Relaxed point defects in Tc2TiV2 (P4/mmm)

Each is one defect in a periodic cell, named by the atoms that it adds and removes. Nearby atoms may have rearranged, and its site needn't be the most stable one. Unless it was free, the lattice is the bulk crystal's, which may come from another functional.

One Ti vacancy (Tc40Ti19V40), relaxed in r2SCAN:
99
Lattice="-3.0272 9.0816 0 -9.0816 -3.0272 0 6.0544 21.1905 15.2303" pbc="T T T"
Tc -6.07 -0.062 0.042
Tc -9.063 -0.001 0.009
Tc -3.028 -0.014 0
Tc -9.09 3.043 0.001
Tc -6.065 3.006 0.001
Tc -6.081 6.041 0.001
Tc -12.053 6.091 0.042
Ti -7.564 1.524 1.545
Ti -4.531 1.5 1.543
Ti -1.52 1.518 1.539
Ti -7.578 4.538 1.532
Ti -4.545 4.531 1.535
Ti -1.518 4.552 1.537
Tc -10.569 7.548 1.518
Ti -7.583 7.531 1.528
Ti -4.541 7.564 1.545
Ti -1.489 7.593 1.527
Tc -6.053 3.018 3.18
Tc -3.015 3.031 3.184
Tc -6.075 6.046 3.178
Tc -9.102 6.07 3.184
Tc -3.032 6.064 3.18
Tc -0.003 6.062 3.18
Tc -9.083 9.067 3.177
Tc -6.053 9.076 3.181
Tc -3.019 9.089 3.175
Tc -2.999 12.087 3.154
V -7.565 4.534 4.593
V -4.544 4.539 4.588
V -7.566 7.571 4.588
V -4.545 7.565 4.589
V -1.52 7.568 4.587
V -7.56 10.594 4.589
V -4.533 10.597 4.584
V -1.512 10.596 4.601
V -4.549 13.633 4.589
V -1.512 13.616 4.586
V -6.053 6.054 6.147
V -6.052 9.084 6.148
V -3.029 9.083 6.141
V 0.001 9.08 6.142
V -6.055 12.112 6.143
V -3.029 12.113 6.133
V 0.002 12.112 6.141
V -6.058 15.136 6.146
V -3.03 15.136 6.145
V 0.002 15.136 6.146
Tc -4.539 10.596 7.612
Tc -1.513 10.596 7.615
Tc 1.514 10.595 7.615
Tc -7.567 13.622 7.615
Tc -4.539 13.623 7.613
Tc -1.513 13.621 7.612
Tc 1.515 13.623 7.615
Tc -1.514 16.649 7.614
Tc -7.569 16.65 7.615
Tc -4.541 16.65 7.613
V -6.051 12.106 9.084
V -3.024 12.109 9.082
V 0 12.107 9.086
V -6.052 15.135 9.085
V -3.026 15.135 9.083
V 0 15.13 9.085
V -6.051 18.164 9.085
V -3.029 18.164 9.088
V 0.001 18.162 9.08
V 0.003 21.192 9.089
V -4.541 13.621 10.64
V -1.512 13.624 10.64
V -4.54 16.649 10.642
V -1.519 16.646 10.639
V 1.519 16.64 10.637
V -4.536 19.677 10.646
V -1.517 19.683 10.643
V 1.521 19.681 10.64
V -1.511 22.7 10.646
V 1.517 22.702 10.641
Tc -3.028 15.141 12.05
Tc 0.002 18.163 12.016
Tc -6.054 21.192 12.044
Tc -3.015 18.165 12.066
Tc 3.019 18.159 12.051
Tc -3.022 21.191 12.059
Tc 0.006 21.18 12.065
Tc 3.031 21.187 12.052
Tc -3.029 24.228 12.051
Tc -0.002 24.215 12.05
Ti -4.529 19.69 13.691
Ti -1.481 19.655 13.705
Ti 1.505 19.654 13.697
Ti 4.534 19.678 13.687
Ti -4.553 22.723 13.684
Ti -1.514 22.7 13.688
Ti 1.526 22.698 13.689
Ti -1.535 25.74 13.702
Ti 1.499 25.725 13.687
Ti -4.529 25.754 13.698
Tc 3.037 24.224 15.228
Tc 3.022 27.279 15.227

One V vacancy (Tc40Ti20V39), relaxed in r2SCAN:
99
Lattice="-3.0272 9.0816 0 -9.0816 -3.0272 0 6.0544 21.1905 15.2303" pbc="T T T"
Tc -9.08 0.002 -0.001
Tc -6.053 0.002 0.002
Tc -9.08 3.029 0
Tc -6.053 3.03 0.002
Tc -9.079 6.057 0.003
Tc -6.053 6.057 0.001
Tc -3.027 6.055 0
Ti -7.564 1.518 1.545
Ti -4.537 1.515 1.543
Ti -1.513 1.516 1.539
Ti -7.563 4.541 1.544
Ti -4.539 4.541 1.546
Ti -1.512 4.543 1.541
Ti -10.59 7.571 1.547
Ti -7.561 7.569 1.546
Ti -4.538 7.569 1.547
Ti -1.511 7.567 1.541
Tc -6.051 3.028 3.197
Tc -3.024 3.032 3.193
Tc -9.075 6.053 3.199
Tc -6.055 6.055 3.195
Tc -3.023 6.064 3.195
Tc 0.004 6.056 3.195
Tc -9.074 9.087 3.198
Tc -6.047 9.085 3.195
Tc -3.024 9.087 3.16
Tc -3.028 12.116 3.196
V -7.565 4.539 4.598
V -4.542 4.548 4.598
V -7.576 7.568 4.608
V -4.527 7.589 4.605
V -1.505 7.578 4.592
V -7.563 10.599 4.597
V -4.533 10.607 4.592
V -1.514 10.595 4.577
V -4.537 13.629 4.596
V -1.507 13.611 4.606
V -6.074 9.089 6.149
Tc -2.987 9.127 6.107
V -6.048 12.114 6.15
V -3.026 15.142 6.147
V -6.054 6.055 6.152
V -0.021 9.12 6.189
V -2.988 12.095 6.189
V -0.028 12.082 6.184
V -6.055 15.124 6.154
V 0.005 15.135 6.15
Tc -4.538 10.599 7.607
Tc 1.512 10.59 7.616
Tc -7.57 13.626 7.619
Tc -4.534 13.624 7.617
Tc -1.51 13.617 7.616
Tc 1.519 13.616 7.617
Tc -1.526 16.648 7.619
Tc -7.576 16.651 7.621
Tc -4.547 16.651 7.608
V -0.042 12.062 9.048
V -6.053 12.114 9.089
V -2.991 12.073 9.052
V -6.058 15.145 9.086
V -3.023 15.13 9.091
V 0.005 15.125 9.087
V -6.02 18.201 9.054
V -3.065 18.191 9.052
V -0.011 18.151 9.091
V 0.001 21.19 9.088
V -4.54 13.625 10.637
V -1.513 13.608 10.626
V -1.515 16.645 10.637
V 1.513 16.648 10.637
V -4.545 16.66 10.619
V -1.528 19.673 10.627
V 1.51 19.679 10.631
V -1.513 22.701 10.636
V 1.524 22.705 10.617
V -4.545 19.673 10.659
Tc -3.028 15.136 12.037
Tc -3.025 18.159 12.033
Tc -0.003 18.165 12.041
Tc 3.027 18.167 12.037
Tc -6.057 21.195 12.033
Tc -3.024 21.193 12.034
Tc -0.001 21.192 12.035
Tc 3.022 21.188 12.033
Tc -3.027 24.216 12.038
Tc 0.002 24.219 12.039
Ti -4.542 19.678 13.679
Ti -1.511 19.68 13.684
Ti 1.512 19.68 13.684
Ti 4.539 19.676 13.682
Ti -4.541 22.709 13.682
Ti -1.514 22.708 13.685
Ti 1.51 22.707 13.68
Ti -4.541 25.734 13.684
Ti -1.515 25.735 13.683
Ti 1.512 25.734 13.684
Tc -3.026 18.165 15.224
Tc 3.028 21.192 15.227
Tc 3.028 24.22 15.227

One Tc vacancy (Tc39Ti20V40), relaxed in r2SCAN:
99
Lattice="-3.0272 9.0816 0 -9.0816 -3.0272 0 6.0544 21.1905 15.2303" pbc="T T T"
Tc -9.071 -0.026 0
Tc -6.052 -0.016 0
Tc -3.001 0.011 0
Tc -9.098 3.023 0
Tc -6.054 3.027 0
Tc -3.011 3.032 0
Tc -9.108 6.044 0
Tc -6.057 6.07 0
Tc -3.038 6.08 0
Ti -7.56 1.501 1.541
Ti -4.529 1.521 1.541
Ti -1.494 1.506 1.533
Ti -7.578 4.531 1.539
Ti -1.513 4.54 1.543
Ti -4.548 4.552 1.541
Ti -10.601 7.548 1.535
Ti -7.567 7.567 1.542
Ti -4.533 7.586 1.536
Ti -1.531 7.573 1.536
Tc -6.055 3.027 3.186
Tc -3.024 3.029 3.181
Tc -9.093 6.052 3.177
Tc -6.057 6.058 3.179
Tc -3.031 6.064 3.179
Tc -0.005 6.053 3.179
Tc -9.081 9.078 3.179
Tc -6.045 9.085 3.179
Tc -3.028 9.081 3.216
Tc -3.026 12.098 3.178
V -7.569 4.541 4.588
V -4.542 4.542 4.589
V -7.569 7.569 4.589
V -4.547 7.565 4.592
V -1.509 7.563 4.593
V -7.568 10.596 4.588
V -4.545 10.602 4.592
V -1.508 10.599 4.592
V -4.542 13.623 4.589
V -1.513 13.622 4.588
V -6.057 6.055 6.145
V -6.058 9.083 6.145
V 0.003 9.082 6.145
V -6.056 12.11 6.146
V -3.027 12.113 6.145
V -0.001 12.111 6.145
V -6.057 15.134 6.145
V -3.027 15.136 6.145
V -0.001 15.137 6.143
V -3.028 9.082 6.15
Tc -4.541 10.595 7.616
Tc -1.514 10.596 7.615
Tc 1.513 10.596 7.615
Tc -7.568 13.622 7.615
Tc -4.541 13.622 7.616
Tc -1.514 13.623 7.615
Tc 1.513 13.623 7.615
Tc -7.568 16.649 7.615
Tc -4.541 16.649 7.615
Tc -1.513 16.65 7.614
V -6.053 12.108 9.087
V -3.027 12.109 9.086
V 0.002 12.111 9.085
V -6.053 15.134 9.086
V -3.027 15.131 9.085
V 0.002 15.135 9.084
V -6.057 18.163 9.086
V -3.026 18.163 9.08
V 0.004 18.162 9.086
V 0.002 21.19 9.085
V -4.541 13.623 10.642
V -1.513 13.622 10.641
V -4.546 16.646 10.639
V -1.51 16.643 10.638
V 1.513 16.649 10.642
V -4.545 19.682 10.638
V -1.507 19.68 10.639
V 1.514 19.676 10.642
V -1.512 22.703 10.641
V 1.515 22.704 10.642
Tc -3.026 18.164 12.015
Tc -3.03 24.216 12.05
Tc 0 24.218 12.045
Tc -3.029 15.147 12.052
Tc -0.009 18.16 12.052
Tc 3.027 18.167 12.051
Tc -6.05 21.192 12.051
Tc -3.024 21.181 12.051
Tc 0.002 21.187 12.051
Tc 3.038 21.193 12.053
Ti -4.523 19.672 13.695
Ti -1.521 19.658 13.695
Ti 1.513 19.678 13.689
Ti 4.546 19.697 13.696
Ti -4.541 22.705 13.687
Ti -1.507 22.693 13.689
Ti 1.524 22.714 13.691
Ti -4.56 25.739 13.697
Ti -1.525 25.724 13.69
Ti 1.505 25.743 13.689
